Relaxed structures from a DFT study of interstitial H in amorphous In-W oxide (In:W = 14:1)

They can include metastable forms and reference structures, such as a clean host or a free molecule. Learned potentials proposed many of the starting structures, and made any amorphous part.

A periodic cell (HIn56O96W4, charge -1), relaxed in HSE06:
157
Lattice="12.7954 0 0 0 12.7954 0 0 0 12.7954" pbc="T T T"
O 7.116 2.391 0.24
O 0.223 8.189 0.223
O 1.591 1.566 0.283
O 8.269 12.529 0.437
O 4.949 12.716 0.509
O 0.382 4.889 0.575
In 1.232 9.943 0.735
O 9.843 9.938 0.673
O 4.288 9.944 0.854
In 1.475 6.653 1.004
In 11.126 8.342 0.985
O 4.009 2.678 1.247
O 5.514 6.925 1.185
In 0.431 0.215 1.325
In 5.076 4.647 1.329
O 11.155 0.168 1.431
In 6.653 0.71 1.386
In 1.809 3.338 1.379
O 9.785 6.618 1.447
In 11.357 4.142 1.603
O 7.206 4.932 1.605
O 2.908 5.17 1.628
O 1.972 11.586 1.65
O 9.631 2.892 1.699
In 7.954 10.681 1.695
In 7.626 6.954 1.862
O 12.71 2.638 2.048
O 2.22 8.333 2.035
In 4.348 8.327 2.111
O 12.133 10.28 2.234
In 4.142 11.55 2.182
O 6.291 11.745 2.616
In 7.976 3.429 2.728
O 7.587 8.861 2.7
O 11.769 7.979 2.969
O 6.628 1.806 3.293
In 4.207 2.159 3.344
O 8.794 11.981 3.306
O 3.368 0.263 3.404
O 4.967 4.197 3.427
In 10.663 12.769 3.381
O 0.199 0.336 3.508
O 11.455 4.913 3.49
In 10.309 6.643 3.537
O 3.922 9.818 3.643
O 2.255 3.129 3.657
In 3.001 5.177 3.738
O 3.969 7.076 3.925
W 11.974 9.705 3.93
O 1.3 6.455 3.972
In 12.602 2.328 4.055
O 8.321 6.576 4.139
In 2.196 8.354 4.205
O 0.97 10.104 4.26
In 1.757 12.221 4.506
O 10.685 1.629 4.601
O 11.258 11.161 4.608
In 7.257 12.515 4.551
O 8.327 3.726 4.744
O 10.13 8.898 4.687
In 7.978 8.669 4.806
In 12.695 5.64 5.205
In 5.2 10.133 5.22
O 5.343 12.212 5.194
In 6.481 2.952 5.39
O 6.039 8.211 5.391
O 4.525 2.23 5.541
O 0.277 3.561 5.559
In 5.048 6.424 5.615
O 10.749 6.403 5.645
O 12.333 8.485 5.564
O 7.346 10.562 5.657
In 2.4 3.013 5.917
O 3.179 4.994 5.855
O 2.005 0.979 6.021
In 8.847 5.371 5.952
O 2.963 11.305 6.1
O 7.8 1.347 6.168
O 6.147 4.8 6.247
H 0.185 11.93 6.174
O 2.205 8.704 6.391
In 9.898 2.047 6.451
W 10.766 8.309 6.532
In 4.173 0.387 6.557
O 8.922 7.906 6.702
O 10.229 4.03 7.07
O 0.431 5.689 7.204
O 10.727 9.902 7.292
O 4.667 9.998 7.358
O 11.82 1.654 7.468
W 2.746 10.014 7.454
In 0.574 0.18 7.558
O 4.5 6.671 7.621
In 12.385 3.792 7.681
In 6.862 10.825 7.742
In 2.488 5.557 7.789
O 1.71 3.414 7.889
O 8.057 5.482 7.867
O 5.865 12.684 7.921
O 11.209 7.412 8.123
O 3.477 0.941 8.41
In 7.537 1.086 8.447
In 5.847 4.945 8.36
O 1.578 11.057 8.405
O 8.487 11.903 8.392
O 9.396 1.967 8.635
O 6.945 8.997 8.643
In 8.217 7.357 8.779
In 5.063 8.191 8.944
O 6.801 3.166 8.983
O 3.07 9.056 8.999
In 9.182 4.078 9.085
O 3.945 4.346 9.124
In 10.131 10.88 9.076
O 11.785 12.056 9.358
In 2.573 2.452 9.514
O 0.894 0.972 9.563
In 11.32 1.337 9.603
O 2.196 6.447 9.577
O 11.613 3.471 9.673
O 9.63 8.768 9.727
In 4.797 0.198 9.817
O 6.384 6.531 9.752
O 9.666 6.101 9.917
W 11.298 7.512 10.021
O 12.537 8.764 10.085
O 5.632 11.168 10.38
O 6.859 0.868 10.49
O 12.317 6.147 10.46
In 1.076 11.842 10.569
In 1.906 8.12 10.656
O 4.349 2.079 10.888
In 3.236 5.191 10.943
O 4.687 8.392 10.997
O 9.351 11.121 11.025
In 6.331 2.97 11.097
O 1.796 3.682 11.089
O 8.382 3.916 11.133
O 3.133 12.317 11.112
In 12.615 4.271 11.339
In 7.359 11.842 11.42
O 10.438 1.121 11.508
O 2.054 9.96 11.533
In 4.213 10.373 11.665
In 5.839 6.916 11.82
O 10.534 7.67 11.794
In 8.818 9.105 11.751
O 5.165 4.843 11.952
In 9.3 5.723 12.003
O 2.672 6.811 12.134
O 12.718 11.654 12.34
O 10.739 4.244 12.396
O 7.849 7.189 12.362
In 9.216 2.436 12.492
In 10.552 11.996 12.53
In 3.506 1.138 12.556
O 7.162 10.042 12.553

A periodic cell (HIn56O96W4, charge -1), relaxed in r2SCAN:
157
Lattice="12.7954 0 0 0 12.7954 0 0 0 12.7954" pbc="T T T"
O 7.133 2.389 0.214
O 0.261 8.146 0.32
O 1.55 1.494 0.371
O 8.177 12.34 0.36
O 4.955 12.706 0.432
O 0.387 4.828 0.647
O 9.772 9.72 0.714
O 4.581 9.987 0.844
In 1.191 9.941 0.931
O 5.398 6.824 1.037
In 11.148 8.205 1.017
In 1.53 6.636 1.086
O 4.046 2.699 1.186
In 5.054 4.657 1.211
In 6.671 0.708 1.306
O 7.228 4.887 1.402
O 9.783 6.473 1.407
In 7.448 10.461 1.383
In 0.27 0.247 1.532
In 1.805 3.287 1.472
In 11.363 4.055 1.618
O 2.924 5.142 1.637
O 9.615 2.849 1.711
O 10.929 0.021 1.754
In 7.559 6.886 1.8
O 1.979 11.563 1.923
O 2.379 8.367 2.017
O 12.677 2.51 2.118
In 4.209 11.58 2.145
In 4.607 8.388 2.178
O 12.145 10.195 2.285
H 9.54 10.06 2.442
O 6.817 8.737 2.488
O 6.379 11.811 2.609
In 7.934 3.467 2.679
O 8.878 10.467 3.039
O 11.667 7.94 3.064
O 6.609 1.88 3.243
O 3.554 0.361 3.319
In 4.364 2.238 3.312
O 5.096 4.286 3.382
O 11.495 4.852 3.495
In 10.253 6.501 3.54
O 0.291 0.272 3.638
O 2.378 3.164 3.634
O 3.956 9.906 3.638
In 9.976 12.641 3.558
In 3.123 5.217 3.744
O 1.357 6.467 3.926
O 8.257 6.828 3.915
O 4.069 7.127 3.932
W 11.952 9.685 4.014
In 12.463 2.158 4.145
In 2.275 8.386 4.159
In 1.973 12.124 4.248
O 0.957 10.068 4.348
In 7.981 8.931 4.496
In 7.408 12.638 4.541
O 11.222 11.185 4.591
O 10.597 1.526 4.724
O 8.332 3.923 4.675
O 10.109 8.889 4.82
O 5.484 12.366 5.141
In 12.738 5.615 5.164
In 5.217 10.296 5.242
In 6.526 3.082 5.419
O 6.155 8.411 5.375
O 0.276 3.512 5.527
O 4.563 2.331 5.578
O 10.766 6.332 5.635
In 5.234 6.606 5.575
O 12.325 8.436 5.648
O 7.443 10.686 5.698
In 2.408 3.007 5.829
O 2.053 0.883 5.869
O 3.219 4.981 5.854
O 3.177 11.273 5.894
In 8.852 5.386 6.104
O 6.291 4.981 6.249
O 7.794 1.608 6.374
O 2.289 8.624 6.371
In 4.233 0.435 6.5
In 9.939 1.97 6.6
W 10.712 8.258 6.565
O 8.922 7.63 6.759
O 10.322 3.987 7.121
O 0.545 5.59 7.193
W 2.661 10.089 7.325
O 10.589 9.856 7.356
O 4.66 10.023 7.386
O 11.903 1.471 7.556
O 4.557 6.8 7.552
In 1.065 0.597 7.736
In 12.435 3.719 7.671
In 2.581 5.808 7.673
O 1.284 11.207 7.678
O 1.6 2.908 7.81
In 6.877 10.854 7.77
O 5.844 12.747 7.912
O 8.092 5.319 8.056
O 11.308 7.358 8.144
O 3.274 0.765 8.368
In 5.837 4.978 8.364
In 7.479 1.204 8.504
O 6.985 9.004 8.656
O 9.443 1.912 8.766
In 8.21 7.306 8.831
O 8.392 11.868 8.797
In 5.007 8.364 8.894
O 6.508 3.103 8.987
O 3.794 4.404 8.961
O 2.864 9.465 9.025
In 9.439 4.06 9.183
In 10.213 10.817 9.183
O 2.402 6.723 9.473
In 2.65 2.531 9.556
In 11.391 1.24 9.712
O 11.637 3.438 9.691
O 6.317 6.593 9.725
O 9.68 8.684 9.727
O 11.878 11.939 9.653
In 4.746 0.177 9.788
O 0.898 1.034 9.861
O 9.765 6.064 9.971
W 11.387 7.439 10.032
O 12.567 8.772 10.154
O 5.584 11.133 10.249
O 12.482 6.099 10.426
O 6.806 0.875 10.523
In 1.918 8.241 10.732
O 4.302 2.054 10.843
In 3.217 5.303 10.851
O 4.504 8.43 10.925
In 0.961 11.923 10.882
In 6.3 2.991 11.102
O 1.833 3.752 11.082
O 8.387 3.884 11.098
O 9.491 11.004 11.135
In 7.472 11.763 11.112
O 3.101 12.315 11.133
In 12.646 4.24 11.392
O 10.485 1.042 11.637
In 8.892 8.988 11.713
O 2.003 10.045 11.722
In 4.215 10.437 11.675
O 5.137 4.834 11.806
In 5.789 6.991 11.753
O 10.621 7.554 11.813
In 9.298 5.669 12.068
O 2.581 6.801 12.118
O 7.084 9.9 12.193
O 7.832 7.156 12.328
O 10.757 4.157 12.384
In 9.228 2.424 12.473
In 3.468 1.15 12.567
O 12.656 11.671 12.662
In 10.435 11.927 12.762

A periodic cell (HIn56O96W4, charge -1), relaxed in HSE06:
157
Lattice="12.7954 0 0 0 12.7954 0 0 0 12.7954" pbc="T T T"
O 7.149 2.361 0.168
O 0.269 8.136 0.345
O 1.563 1.492 0.417
O 8.139 12.326 0.437
O 4.957 12.745 0.478
O 0.405 4.806 0.639
O 9.896 9.791 0.611
In 1.203 9.926 0.939
O 4.566 9.995 0.85
O 5.382 6.832 1.01
In 11.152 8.207 0.982
In 1.543 6.627 1.056
O 4.036 2.714 1.192
In 5.028 4.675 1.218
In 6.665 0.742 1.344
O 7.186 4.89 1.434
O 9.776 6.518 1.382
In 7.372 10.457 1.429
In 0.268 0.229 1.536
In 1.802 3.281 1.505
In 11.377 4.051 1.621
O 10.924 0.024 1.743
O 9.589 2.913 1.719
O 2.903 5.148 1.659
In 7.55 6.889 1.765
O 1.988 11.555 1.911
O 2.38 8.347 2.021
In 4.19 11.584 2.147
O 12.671 2.518 2.15
In 4.59 8.377 2.177
H 9.537 10.045 2.313
O 12.191 10.218 2.292
O 6.77 8.712 2.488
O 6.343 11.815 2.635
In 7.922 3.51 2.719
O 11.625 7.995 3.04
O 8.879 10.381 2.952
O 6.609 1.906 3.213
In 4.366 2.252 3.321
O 3.581 0.356 3.35
O 5.06 4.295 3.373
O 11.495 4.892 3.47
In 10.264 6.529 3.516
In 9.962 12.655 3.537
O 0.325 0.272 3.631
O 2.386 3.164 3.644
O 3.954 9.897 3.639
In 3.114 5.222 3.762
O 8.279 6.848 3.843
O 1.351 6.468 3.968
O 4.055 7.127 3.96
W 11.949 9.705 3.998
In 12.449 2.123 4.158
In 2.261 8.383 4.159
O 0.95 10.07 4.348
In 1.992 12.131 4.263
In 7.976 8.89 4.459
In 7.403 12.577 4.496
O 11.202 11.191 4.555
O 8.28 3.978 4.706
O 10.597 1.495 4.757
O 10.101 8.908 4.836
In 12.743 5.577 5.169
In 5.21 10.262 5.239
O 5.522 12.326 5.205
O 6.16 8.385 5.376
In 6.531 3.081 5.495
O 0.266 3.478 5.523
O 4.582 2.303 5.578
O 10.791 6.341 5.612
In 5.214 6.608 5.609
O 12.316 8.46 5.63
O 7.449 10.637 5.616
In 2.406 2.988 5.828
O 2.067 0.877 5.89
O 3.175 4.956 5.864
O 3.179 11.275 5.9
In 8.966 5.349 6.136
O 6.173 4.946 6.302
O 7.815 1.651 6.419
O 2.268 8.656 6.365
In 4.256 0.421 6.517
In 9.958 1.924 6.643
W 10.723 8.28 6.551
O 8.954 7.617 6.758
O 10.354 3.951 7.13
O 0.546 5.544 7.191
W 2.667 10.091 7.326
O 10.624 9.848 7.366
O 4.648 10.015 7.376
O 11.913 1.451 7.585
O 4.516 6.828 7.566
In 1.085 0.599 7.749
In 12.452 3.69 7.688
In 2.577 5.79 7.68
In 6.966 10.866 7.68
O 1.316 11.223 7.702
O 1.613 2.884 7.814
O 5.861 12.701 7.945
O 8.109 5.307 8.023
O 11.309 7.364 8.131
O 3.307 0.77 8.38
In 5.841 4.965 8.392
In 7.508 1.171 8.515
O 8.526 11.939 8.492
O 7.007 9.039 8.618
O 9.454 1.931 8.798
In 8.221 7.315 8.798
In 5.041 8.386 8.872
O 6.534 3.1 9.019
O 3.805 4.403 8.973
O 2.863 9.445 9.013
In 9.433 4.06 9.19
In 10.188 10.864 9.16
O 2.334 6.673 9.477
In 2.669 2.528 9.556
In 11.392 1.243 9.737
O 11.65 3.429 9.702
O 6.346 6.607 9.69
O 9.687 8.711 9.727
O 11.847 11.943 9.719
In 4.747 0.153 9.802
O 0.907 1.018 9.859
O 9.748 6.084 9.939
W 11.375 7.447 10.006
O 12.573 8.746 10.145
O 12.428 6.095 10.424
O 5.561 11.139 10.355
O 6.814 0.838 10.508
In 1.907 8.226 10.695
In 3.207 5.299 10.848
O 4.307 2.031 10.852
O 4.532 8.414 10.896
In 0.957 11.937 10.9
In 6.306 2.974 11.105
O 1.828 3.751 11.054
O 8.409 3.914 11.109
O 9.365 11.089 11.076
O 3.085 12.307 11.166
In 7.371 11.779 11.278
In 12.652 4.25 11.389
O 10.474 1.067 11.663
In 5.803 6.976 11.731
In 8.903 9.028 11.7
O 1.986 10.014 11.718
In 4.157 10.395 11.684
O 5.13 4.841 11.797
O 10.608 7.563 11.787
In 9.323 5.702 12.043
O 2.578 6.807 12.095
O 7.836 7.162 12.31
O 7.102 9.87 12.263
O 10.77 4.188 12.397
In 9.237 2.47 12.485
In 3.467 1.155 12.58
O 12.654 11.691 12.66
In 10.427 11.934 12.733

A periodic cell (In56O96W4), relaxed in r2SCAN:
156
Lattice="12.7954 0 0 0 12.7954 0 0 0 12.7954" pbc="T T T"
O 7.08 2.421 0.215
O 1.666 1.519 0.252
O 0.223 8.307 0.313
O 5.132 12.655 0.382
O 8.328 12.572 0.475
O 0.358 4.832 0.604
O 9.817 9.957 0.663
In 1.477 9.931 0.792
O 3.969 9.947 0.751
In 1.387 6.641 0.991
O 5.518 6.962 1.135
In 11.142 8.445 1.11
O 4.101 2.693 1.185
In 0.383 0.278 1.347
In 1.867 3.308 1.342
In 5.103 4.681 1.252
In 6.732 0.772 1.438
O 11.082 0.26 1.467
O 7.274 4.972 1.489
O 2.912 5.186 1.541
O 9.8 6.639 1.458
In 11.37 4.041 1.615
O 9.593 2.897 1.717
In 8.03 10.679 1.743
In 7.64 6.99 1.879
O 1.921 11.584 1.914
O 12.769 2.542 2.033
O 2.222 8.261 2.071
In 4.342 8.329 2.096
In 4.338 11.537 2.111
O 11.696 10.434 2.544
O 6.416 11.792 2.616
O 7.619 8.864 2.749
In 8 3.563 2.787
O 11.805 7.992 3.07
O 3.566 0.33 3.223
O 6.635 1.938 3.29
In 4.363 2.235 3.303
O 5.015 4.35 3.381
In 10.784 12.557 3.436
O 0.194 0.246 3.548
O 11.46 4.801 3.518
In 10.363 6.58 3.543
O 4.038 9.865 3.526
O 8.919 11.739 3.451
O 2.346 3.101 3.584
In 2.982 5.174 3.665
O 3.921 7.084 3.911
O 1.247 6.362 3.97
In 12.554 2.242 4.053
O 8.351 6.504 4.131
In 1.949 12.076 4.13
In 2.118 8.259 4.218
W 11.895 9.725 4.182
O 0.967 10.019 4.26
O 10.677 1.503 4.606
In 7.424 12.347 4.706
O 8.453 3.633 4.806
O 10.132 8.897 4.829
In 8.005 8.612 4.867
O 11.401 11.185 5.054
O 5.439 12.185 5.112
In 5.216 10.078 5.218
In 12.689 5.545 5.253
O 6.047 8.131 5.283
In 5.163 6.281 5.429
O 4.576 2.206 5.541
In 6.607 2.803 5.457
O 0.319 3.474 5.538
O 10.771 6.332 5.67
O 12.351 8.401 5.729
O 2.031 0.812 5.777
In 2.451 2.926 5.803
O 3.225 4.903 5.79
O 7.347 10.458 5.799
O 3.097 11.184 5.84
In 8.851 5.316 6.012
O 7.879 1.21 6.19
O 6.314 4.736 6.191
O 2.233 8.568 6.402
In 4.213 0.304 6.454
In 9.972 1.942 6.473
W 10.764 8.195 6.668
O 8.902 7.73 6.764
O 10.36 3.944 7.07
O 0.567 5.537 7.268
O 4.646 9.945 7.322
W 2.662 10.047 7.309
O 10.687 9.791 7.431
O 11.923 1.435 7.506
O 4.622 6.593 7.457
In 1.085 0.56 7.673
In 12.45 3.65 7.677
In 2.623 5.655 7.668
O 1.64 2.864 7.78
O 1.321 11.176 7.793
In 6.765 10.749 7.91
O 5.828 12.699 7.894
O 8.137 5.329 7.986
O 11.207 7.265 8.212
O 3.271 0.716 8.32
In 5.878 4.867 8.303
O 8.463 11.839 8.409
In 7.566 1.023 8.48
O 9.447 1.903 8.639
O 6.849 8.868 8.692
In 8.173 7.269 8.846
O 6.606 3.001 8.902
In 4.886 8.12 8.868
O 3.818 4.317 8.991
O 2.95 9.419 9.011
In 9.422 4.036 9.147
In 10.103 10.826 9.17
O 2.662 6.776 9.387
In 11.373 1.22 9.633
In 2.634 2.479 9.567
O 11.614 3.433 9.665
O 6.313 6.433 9.73
O 11.768 11.913 9.736
In 4.763 0.157 9.75
O 0.891 0.988 9.795
O 9.579 8.697 9.781
O 9.742 6.053 10.036
O 12.5 8.784 10.047
W 11.291 7.464 10.145
O 5.66 11.111 10.262
O 6.833 0.83 10.507
O 12.461 6.167 10.52
In 1.772 8.185 10.576
O 4.335 2.041 10.817
In 0.969 11.862 10.752
In 3.242 5.302 10.857
O 4.61 8.362 10.944
In 6.344 2.941 11.046
O 1.801 3.784 11.028
O 8.38 3.861 11.085
O 9.25 11.117 11.076
O 3.153 12.293 11.111
In 12.6 4.245 11.359
O 10.472 1.119 11.533
O 1.967 10.012 11.497
In 4.173 10.348 11.53
In 7.257 11.846 11.529
In 5.853 6.939 11.764
In 8.768 9.11 11.774
O 5.123 4.868 11.88
O 10.592 7.687 11.877
O 2.431 6.822 12.025
In 9.262 5.665 12.114
O 7.855 7.203 12.336
O 10.727 4.187 12.398
In 9.191 2.381 12.513
In 3.605 1.095 12.567
O 7.08 10.031 12.642
O 12.732 11.628 12.565
In 10.529 12.006 12.566
